Relaxed surfaces of Cu2Al2S3Se (Pm)

Miller indices refer to the conventional cell with roughly a = 6.5 Å, b = 3.7 Å, c = 6.2 Å, beta = 90.2°. A slab's termination, or an adsorbate's site, needn't be the most stable one. Unless it was free, the lattice is the bulk crystal's, which may come from another functional.

A (100) slab (4 Al, 4 Cu, 6 S and 2 Se atoms), relaxed in r2SCAN+rVV10 with the first 8 atoms held:
16
Lattice="3.7057 0 0 0 6.2461 0 0 0 25.137" pbc="T T F"
Al 1.853 2.899 10.323
Se 1.853 5.28 10.346
S 0 2.24 11.482
Cu 0 6.243 11.529
S 0 5.327 13.608
Cu 0 3.04 13.667
S 1.853 2.131 14.721
Al 1.853 6.102 14.677
S 0 5.393 6.962
Cu 0 3.297 7.679
Al 1.853 6.053 8.09
S 1.853 2.123 8.19
Al 1.853 2.802 16.894
Se 1.853 5.218 16.887
Cu 0 0.241 17.476
S 0 2.311 18.096

A (100) slab (6 Al, 6 Cu, 9 S and 3 Se atoms), relaxed in r2SCAN+rVV10 with the first 8 atoms held:
24
Lattice="3.7057 0 0 0 6.2461 0 0 0 31.6746" pbc="T T F"
S 0 5.327 13.608
Cu 0 3.04 13.667
S 1.853 2.131 14.721
Al 1.853 6.102 14.677
Al 1.853 2.873 16.861
Se 1.853 5.255 16.883
S 0 2.214 18.019
Cu 0 6.217 18.067
S 0 5.393 6.943
Cu 0 3.3 7.68
Al 1.853 6.061 8.066
S 1.853 2.13 8.202
Al 1.853 2.898 10.344
Se 1.853 5.282 10.317
S 0 2.229 11.493
Cu 0 6.23 11.52
S 0 5.302 20.146
Cu 0 3.015 20.206
Al 1.853 6.082 21.215
S 1.853 2.11 21.259
Al 1.853 2.78 23.432
Se 1.853 5.197 23.425
Cu 0 0.218 24.017
S 0 2.289 24.633
